Relaxed structures: amorphous Si55P29Ti16 oxide

A learned potential made each cell by melting and quenching, and DFT then relaxed it at 0 K.

A cell of the glass, with its volume free (O71P10Si18Ti5), relaxed in r2SCAN+rVV10:
104
Lattice="11.2946 0 0 0 11.2946 0 0 0 11.2946" pbc="T T T"
O 0.807 2.701 0.333
Si 11.138 6.312 0.464
O 5.721 3.084 0.675
Si 6.202 4.589 0.654
O 8.489 0.145 0.845
P 4.396 6.853 0.806
O 4.071 0.928 0.917
O 9.854 5.422 0.866
O 8.755 8.92 0.999
Si 4.223 2.54 1.064
O 4.896 5.464 1.222
O 3.014 7.241 1.176
O 4.069 9.74 1.405
O 6.526 9.949 1.362
O 5.519 7.75 1.47
O 2.973 3.474 1.578
O 7.451 4.86 1.624
P 8.088 10.194 1.618
O 0.55 7.148 1.699
Si 1.495 2.923 1.765
O 9.262 2.886 1.807
Si 9.01 4.499 1.874
P 5.314 9.215 2.07
Ti 8.886 1.239 2.516
O 1.65 1.436 2.473
O 7.008 1.563 2.454
O 10.683 0.485 2.633
O 0.667 4 2.641
Ti 1.753 8.239 2.565
O 1.406 10.213 2.593
O 4.728 2.509 2.831
P 0.816 0.265 3.064
O 8.368 10.441 3.054
P 5.78 1.566 3.335
O 9.562 4.984 3.324
O 5.247 0.173 3.523
O 5.363 9.069 3.541
O 3.086 7.603 3.656
Si 11.029 4.55 3.828
O 0.643 8.277 4.135
O 8.699 1.641 4.375
O 0.479 5.868 4.5
O 0.902 0.451 4.593
O 6.235 2.054 4.776
O 10.914 3.376 4.926
Ti 4.838 10.468 5.13
P 0.681 7.218 5.229
Si 3.527 7.527 5.231
O 3.368 0.289 5.278
P 7.705 2.172 5.41
O 6.851 10.189 5.441
Si 1.969 0.817 5.83
O 4.46 6.309 5.756
O 4.042 8.954 5.752
O 2.05 7.197 5.925
O 7.877 3.501 5.953
O 9.731 5.289 6.134
O 1.821 2.33 6.348
O 10.997 7.545 6.333
Si 10.767 4 6.413
O 7.679 1.059 6.576
P 6.848 11.025 6.698
O 5.368 0.051 6.866
O 0.9 4.523 6.922
O 10.285 10.436 7.013
O 1.467 11.09 7.014
Si 4.397 5.782 7.317
Ti 9.624 6.635 7.255
O 8.197 7.766 7.397
O 3.302 4.637 7.487
O 10.094 3.102 7.564
Si 2.104 3.487 7.596
P 0.186 10.703 7.793
O 5.832 5.205 7.856
O 7.459 10.332 7.921
O 3.272 2.261 8.209
O 4.079 7.166 8.155
Si 7.673 8.811 8.506
O 9.743 5.571 8.7
O 7.901 3.676 8.803
Si 9.469 3.936 8.815
O 0.706 9.556 8.8
O 0.064 0.468 9.014
O 5.556 2.816 9.003
Si 6.411 4.206 8.988
O 1.364 3.467 9.091
O 6.284 8.298 9.119
P 4.201 2.153 9.388
Si 4.711 8.024 9.367
O 4.47 0.667 9.66
O 8.769 9.017 9.667
O 4.019 9.35 9.925
Si 0.599 10.62 10.102
O 10.229 3.487 10.15
Si 0.528 3.741 10.41
O 6.45 5.003 10.411
O 3.673 2.844 10.638
O 4.61 6.917 10.596
O 10.528 7.489 10.817
Si 9.715 8.859 10.944
O 1.932 10.982 10.889
O 0.803 5.284 10.951
Ti 3.735 10.87 11.035
O 10.777 10.071 11.115

A cell of the glass, with its volume free (O71P10Si18Ti5), relaxed in r2SCAN+rVV10:
104
Lattice="11.3492 0 0 0 11.3492 0 0 0 11.3492" pbc="T T T"
Si 5.392 8.395 0.02
O 7.007 8.518 0.023
Ti 5.847 4.211 0.218
Si 10.54 2.736 0.424
O 0.817 2.758 0.445
O 5.519 2.459 0.509
P 8.195 9.271 0.703
O 1.05 8.285 0.764
O 9.34 8.418 0.95
O 1.818 5.167 1.084
O 4.026 0.42 1.168
Si 1.722 3.594 1.51
Si 4.43 1.919 1.576
O 5.637 5.348 1.593
O 4.912 8.119 1.573
O 3.172 2.912 1.658
Ti 1.352 6.794 1.734
O 10.027 2.734 1.96
O 7.459 9.886 1.995
O 7.359 0.993 2.398
O 11.134 6.408 2.461
O 7.127 3.44 2.553
O 8.381 6.03 2.616
O 2.988 7.09 2.718
O 9.582 11.122 2.677
P 4.376 7.669 2.949
P 8.147 11.048 2.869
O 5.177 1.946 3.046
O 0.982 3.503 2.962
Ti 6.796 5.282 2.96
P 6.72 2.149 3.318
Si 10.773 3.179 3.32
Si 9.843 6.012 3.38
O 5.405 6.72 3.652
O 10.062 4.497 3.917
O 4.38 8.783 3.993
O 7.526 10.772 4.253
O 10.678 2.01 4.41
O 9.781 7.021 4.597
O 0.749 9.421 4.624
O 7.091 2.065 4.721
O 6.645 4.723 4.732
O 9.497 9.46 5.287
O 0.982 6.92 5.436
O 6.944 8.519 5.351
Ti 5.289 7.85 5.506
Si 7.961 9.776 5.489
O 0.891 0.372 5.715
Ti 10.714 8.166 5.665
O 3.513 6.73 5.763
Si 11.127 1.554 5.869
P 1.073 10.187 5.877
P 6.307 4.873 6.178
O 2.632 10.063 6.158
P 2.13 6.474 6.282
O 0.564 2.833 6.529
O 5.057 3.994 6.527
O 1.915 4.901 6.528
O 6.071 6.323 6.519
O 9.851 1.065 6.69
O 4.849 9.268 6.65
O 7.836 10.555 6.894
O 7.463 4.243 7.007
O 0.288 9.564 6.993
O 10.067 7.417 7.246
O 10.822 4.899 7.287
P 3.689 10.001 7.329
P 0.805 4.084 7.404
O 4.091 0.203 7.5
Si 8.645 0.434 7.567
O 7.467 1.554 7.697
O 2.024 7.168 7.662
Si 4.587 3.819 8.106
O 3.629 2.524 8.183
Si 7.38 3.064 8.178
Si 10.301 6.19 8.225
O 1.776 0.802 8.433
P 3.199 1.067 8.543
O 4.107 5.316 8.489
O 3.309 9.442 8.619
O 1.292 3.862 8.755
O 5.948 3.397 8.912
O 9.307 11.341 8.964
O 9.037 5.801 9.144
O 8.601 3.273 9.172
Si 1.438 7.316 9.175
O 0.129 6.408 9.301
O 1.009 8.79 9.573
O 3.856 0.762 9.929
Si 3.979 6.006 9.974
Si 8.816 4.557 10.152
O 2.559 6.714 10.168
O 5.062 7.164 10.381
Si 9.717 11.3 10.518
O 4.252 4.696 10.857
O 9.909 1.461 11.03
O 7.448 4.796 10.958
Si 0.931 9.497 11.009
O 4.762 9.805 10.955
O 10.98 10.431 10.959
O 10.041 4.135 11.1
Si 3.681 10.992 11.139
O 8.403 10.562 11.199
O 2.191 10.466 11.273

A cell of the glass, with its volume free (O68P8Si18Ti6), relaxed in r2SCAN+rVV10:
100
Lattice="11.2123 0 0 0 11.2123 0 0 0 11.2123" pbc="T T T"
Si 4.147 4.535 0.177
O 0.015 7.759 0.262
O 2.749 0.744 0.397
O 10.63 5.215 0.41
O 2.643 5.094 0.482
O 4.461 3.037 0.636
O 5.208 5.601 0.748
O 8.355 0.666 1.025
Ti 4.416 1.215 1.118
Si 8.465 10.269 1.112
Si 8.741 2.202 1.253
Si 10.929 6.534 1.306
P 5.478 9.244 1.298
O 7.002 9.576 1.268
O 4.608 10.417 1.547
O 10.247 2.307 1.838
Si 2.241 5.205 2.054
O 9.61 6.934 2.122
O 1.018 6.278 2.222
O 5.267 8.102 2.285
O 9.463 9.836 2.341
O 6.032 1.153 2.367
O 1.648 3.728 2.37
O 7.794 2.858 2.467
O 7.172 5.858 2.487
Ti 5.343 6.279 2.468
O 3.534 1.676 2.685
O 3.589 5.57 2.866
P 6.627 2.174 3.246
Si 2.283 2.492 3.209
Si 8.453 6.501 3.186
Si 10.728 1.939 3.345
O 1.042 1.504 3.437
O 5.632 3.311 3.634
O 9.897 0.662 3.848
Si 9.948 10.269 3.848
O 8.006 7.808 4.017
O 6.507 9.888 4.042
O 9.195 5.514 4.227
O 10.427 3.183 4.309
O 5.461 6.657 4.38
O 0.166 9.662 4.399
O 2.842 3.28 4.526
O 7.233 1.591 4.554
Si 4.413 3.312 4.789
P 7.488 9.085 4.754
O 8.863 9.827 4.973
Si 9.592 4.268 5.122
O 2.082 10.966 5.534
O 4.739 4.656 5.597
O 4.719 1.991 5.663
P 4.917 6.201 5.705
P 1.018 9.996 5.745
O 8.265 3.61 5.77
Si 7.858 2.071 6.016
O 3.507 6.781 5.954
O 7.098 8.657 6.18
O 9.105 1.171 6.446
O 10.563 4.7 6.362
O 1.439 8.657 6.41
O 11.056 10.566 6.667
O 5.924 6.407 6.81
Si 5.148 2.037 7.201
O 6.765 2.039 7.203
O 8.939 6.345 7.225
Si 10.279 0.58 7.385
Ti 2.337 7.248 7.4
P 10.306 5.702 7.528
O 0.269 6.598 7.617
Ti 7.484 7.504 7.574
O 0.057 1.836 7.739
O 4.516 3.436 7.764
O 2.665 5.231 7.843
O 4.575 0.879 8.108
O 3.73 7.97 8.19
O 8.577 8.724 8.438
P 3.361 4.107 8.521
O 9.614 11.183 8.738
O 2.361 2.946 8.796
O 10.058 4.838 8.803
O 5.966 10.003 8.902
Si 1.024 2.015 9.033
O 6.452 7.342 9.068
Ti 5.101 8.457 9.344
O 1.417 0.505 9.412
O 10.97 9.035 9.365
Si 9.453 9.685 9.353
Si 4.989 11.209 9.395
O 1.714 7.525 9.581
O 3.62 10.318 9.7
O 4.11 4.6 9.75
O 0.216 2.764 10.219
P 0.796 8.417 10.315
Ti 10.148 3.989 10.44
Si 2.334 10.923 10.487
O 5.416 0.815 10.682
O 9.03 9.757 10.908
O 1.491 9.621 11.027
O 8.695 3.106 11.125
O 5.132 8.572 11.167

A cell of the glass, with its volume free (O71P10Si18Ti5), relaxed in r2SCAN+rVV10:
104
Lattice="11.1156 0 0 0 11.1156 0 0 0 11.1156" pbc="T T T"
P 0.151 8.916 0.007
Si 3.008 5.006 0.141
O 8.832 5.28 0.176
Si 5.307 9.635 0.167
Si 7.973 6.654 0.389
O 5.153 0.004 0.824
O 10.109 1.209 0.921
O 4.633 2.431 0.996
O 3.787 6.503 0.983
O 8.229 2.917 1.222
O 8.028 10.151 1.215
O 0.006 8.298 1.316
O 5.091 8.57 1.378
O 3.115 4.236 1.66
P 9.251 1.938 1.83
O 7.676 6.876 1.957
P 4.265 7.432 2.041
P 4.389 3.477 2.093
O 5.587 4.26 2.339
P 8.087 10.541 2.619
O 8.315 0.984 2.781
O 3.125 8.084 2.811
O 10.008 2.784 2.936
O 5.242 6.747 3.034
Si 6.866 6.437 3.255
O 6.709 10.284 3.308
O 3.965 2.654 3.404
O 9.165 9.784 3.431
O 2.872 0.312 3.457
O 11.066 0.455 3.462
O 1.531 2.513 3.539
Si 0.012 2.011 3.845
O 7.491 5.055 3.832
P 2.824 1.694 3.938
Si 10.558 10.236 4.217
O 0.678 9.228 4.294
O 7.182 7.513 4.412
Ti 2.532 8.877 4.45
O 4.665 9.44 4.507
P 5.874 10.272 4.697
O 5.701 0.609 5.077
Si 7.551 4.461 5.328
O 2.41 7.362 5.302
O 10.778 2.183 5.416
O 7.381 2.862 5.413
O 2.892 1.779 5.484
O 6.895 9.684 5.71
O 9.935 10.797 5.65
Si 7.454 8.146 5.836
O 6.204 5.173 6.003
O 0.307 5.646 6.004
O 2.684 4.271 6.111
O 8.872 4.906 6.117
O 9.02 8.14 6.149
O 2.614 9.899 6.124
Si 10.551 0.948 6.457
Ti 6.29 1.834 6.473
Ti 2.067 5.936 6.472
Si 3.252 2.884 6.669
O 4.865 2.854 6.716
O 0.927 0.42 6.89
Si 10.21 5.189 6.994
O 4.207 6.336 7.024
O 6.519 7.415 6.983
P 5.663 6.108 7.107
P 1.576 10.165 7.173
O 0.52 9.075 7.31
O 6.168 0.263 7.72
Ti 9.952 8.193 7.728
O 9.805 1.439 7.779
O 10.648 3.888 7.858
O 9.839 6.401 8.027
O 7.191 2.324 8.125
O 2.712 2.469 8.112
O 1.52 6.001 8.219
O 6.118 5.46 8.424
O 2.271 10.403 8.524
O 8.807 9.197 8.558
Si 10.356 2.61 8.808
P 6.755 1.056 8.905
O 2.71 7.905 9.282
O 0.584 2.01 9.477
Si 1.512 6.852 9.576
O 7.828 0.415 9.733
Si 2.157 2.365 9.65
O 5.555 1.489 9.813
Si 2.663 9.425 9.773
O 9.29 3.042 9.923
O 0.197 7.844 9.853
Si 5.893 5.189 10.027
O 4.13 9.76 10.198
O 4.35 4.94 10.292
Ti 8.388 9.63 10.331
O 3.041 1.204 10.431
O 6.801 3.896 10.391
O 6.572 9.297 10.406
O 2.288 3.685 10.506
O 10.277 9.967 10.645
O 6.509 6.446 10.809
Si 8.316 3.797 10.935
O 1.754 6.002 10.898
O 8.718 7.894 10.862
O 1.583 9.608 10.962
Si 4.542 1.219 11.056

A cell of the glass, with its volume free (O71P10Si18Ti5), relaxed in r2SCAN+rVV10:
104
Lattice="11.1294 0 0 0 11.1294 0 0 0 11.1294" pbc="T T T"
P 6.65 8.487 0.121
O 5.631 7.302 0.321
P 4.674 5.986 0.397
O 10.06 1.625 0.612
O 8.004 8.011 0.783
Si 8.697 0.831 0.934
Si 0.342 2.285 0.93
O 6.162 9.579 1.219
O 9.115 10.426 1.158
O 0.286 3.824 1.348
O 8.004 4.63 1.267
O 10.609 8.195 1.281
Si 4.529 9.85 1.303
Si 1.095 8.395 1.362
Si 2.034 0.015 1.555
Si 9.179 8.878 1.56
O 3.663 0.004 1.871
O 1.248 1.379 1.933
O 4.287 6.016 1.928
O 7.872 1.64 2.048
O 3.982 8.619 2.147
O 1.805 7.195 2.234
O 1.321 9.822 2.155
Ti 7.659 3.405 2.596
Si 3.398 7.211 2.634
O 5.841 3.192 2.817
Ti 10.691 4.397 2.954
O 8.835 8.832 3.13
O 9.518 3.189 3.235
O 3.375 2.356 3.489
O 5.709 0.74 3.697
O 9.614 5.859 3.666
Si 4.993 2.231 3.769
O 1.03 3.899 3.843
O 7.34 6.915 4.073
O 3.673 7.105 4.192
Si 7.727 8.487 4.217
O 7.574 4.479 4.258
O 6.484 9.511 4.298
Si 2.428 3.332 4.374
P 8.334 5.755 4.53
O 8.268 0.174 4.834
O 3.275 4.638 4.751
Si 6.616 11.067 4.779
O 10.762 0.443 5.29
O 5.072 2.565 5.361
Si 3.102 6.122 5.356
O 1.554 6.672 5.526
O 1.906 2.503 5.734
O 8.436 8.634 5.653
P 9.428 0.434 5.856
O 8.679 6.013 5.976
O 2.086 9.147 6.132
O 6.165 0.386 6.263
O 10.765 8.407 6.374
O 3.68 0.473 6.548
O 8.933 1.747 6.549
Si 4.973 1.481 6.554
O 10.797 3.334 6.606
O 4.085 6.311 6.601
Si 1.182 7.854 6.556
P 1.214 3.333 6.835
P 9.362 8.822 6.836
O 4.865 8.827 6.931
O 9.309 10.399 7.027
O 1.815 4.638 7.065
Ti 3.409 9.89 7.058
P 9.487 2.897 7.528
O 8.47 4.005 7.498
Si 4.969 7.289 7.546
O 6.486 6.672 7.569
O 4.8 2.464 7.83
Ti 8.188 6.052 7.902
O 8.881 8.03 7.998
O 1.47 2.409 8.148
O 1.483 7.411 8.066
O 7.188 1.557 8.448
O 10.216 5.779 8.414
O 10.013 2.394 8.795
O 2.651 9.668 8.779
O 4.134 7.412 8.925
Si 4.37 2.209 9.343
O 3.613 0.811 9.406
P 1.674 3.128 9.52
O 0.956 4.45 9.51
O 3.188 3.336 9.722
P 10.896 5.543 9.722
O 7.774 5.728 9.681
Ti 2.424 7.463 9.651
P 7.132 1.894 9.858
O 6.782 8.959 9.888
Si 3.029 10.586 10.053
O 7.87 3.167 10.313
O 5.637 2.155 10.354
O 0.568 6.617 10.356
O 1.143 2.255 10.604
O 9.915 4.866 10.705
O 7.699 0.778 10.763
Si 8.258 4.661 10.786
O 3.305 6.222 10.877
O 4.212 9.842 10.851
O 5.437 4.815 11.105
O 1.884 8.525 11.077
O 1.876 11.056 11.064

A cell of the glass, with its volume free (O71P10Si18Ti5), relaxed in r2SCAN+rVV10:
104
Lattice="11.4451 0 0 0 11.4451 0 0 0 11.4451" pbc="T T T"
O 11.273 7.582 0.087
Si 8.477 10.321 0.089
Si 9.778 1.591 0.248
P 5.686 6.452 0.28
O 5.798 8.026 0.339
O 1.725 5.768 0.407
Si 0.117 6.027 0.463
O 11.073 0.824 0.796
O 9.696 9.614 0.824
Si 1.017 0.055 0.858
O 0.819 9.888 0.91
O 4.366 6.073 1.017
O 4.527 3.075 1.052
Si 11.061 8.84 1.084
O 7.199 10.144 1.113
O 6.823 5.992 1.207
O 9.14 2.455 1.45
Si 2.851 5.902 1.525
O 6.625 1.977 1.948
O 11.043 5.855 2.007
O 1.877 0.415 2.154
P 5.139 2.38 2.174
O 0.616 3.319 2.189
O 2.484 7.179 2.449
O 2.816 4.604 2.524
O 4.407 1.055 2.591
Si 8.031 2.588 2.577
O 10.91 8.252 2.6
Si 7.158 9.894 2.703
O 7.833 4.143 2.978
Ti 7.41 5.885 2.989
P 1.709 3.636 3.078
Si 2.906 0.927 3.233
O 9.048 6.682 3.165
P 10.6 6.821 3.182
O 6.904 8.282 3.215
O 8.467 10.633 3.301
O 5.187 3.147 3.545
O 5.831 10.337 3.576
O 2.502 2.449 3.682
O 8.279 1.628 3.86
O 5.815 5.673 3.932
Si 2.732 7.785 3.912
O 10.519 0.449 4.002
O 4.295 8.146 4.077
O 1.834 9.088 4.117
P 9.088 0.321 4.207
Si 5.708 8.848 4.273
O 1.327 4.401 4.439
O 11.272 6.574 4.439
O 2.875 0.009 4.534
Si 5.218 4.348 4.614
O 2.421 6.636 5.058
O 3.695 4.559 5.188
Si 2.068 10.258 5.226
P 2.294 5.158 5.403
O 9.353 4.001 5.641
O 8.534 11.425 5.618
O 6.184 8.861 5.813
O 10.207 9.021 5.785
O 6.027 3.754 5.89
O 0.664 10.751 5.878
O 7.188 6.57 6.145
O 2.883 9.548 6.428
P 11.066 9.822 6.636
O 4.554 0.79 6.672
O 1.802 4.928 6.792
P 6.618 7.72 6.844
Si 8.895 0.253 7.2
Ti 9.095 3.649 7.213
P 6 4.023 7.44
O 9.079 1.789 7.491
O 10.287 10.853 7.54
O 0.557 9.023 7.626
O 4.912 4.999 7.733
O 5.375 7.518 7.714
P 4.401 1.631 7.849
O 3.165 2.58 7.832
O 7.613 8.465 7.808
Si 2.207 8.93 7.781
O 7.382 4.299 7.917
O 2.694 7.414 7.96
O 5.642 2.618 8.075
O 7.681 11.058 8.073
O 10.339 4.342 8.43
Ti 2.212 4.025 8.456
Ti 4.139 6.593 8.822
Si 7.355 9.691 8.855
O 2.589 9.966 8.979
O 4.32 0.915 9.223
O 3.048 5.179 9.436
O 5.87 9.617 9.501
O 0.981 3.373 9.565
Si 10.874 3.821 9.836
O 3.934 7.869 10.124
O 8.313 9.531 10.142
Ti 3.24 11.166 10.119
O 5.705 5.947 10.327
O 10.081 2.548 10.447
Si 4.971 8.952 10.681
O 10.819 5.018 10.935
O 1.877 0.464 10.988
O 8.712 0.443 11.252
O 4.19 10.205 11.345
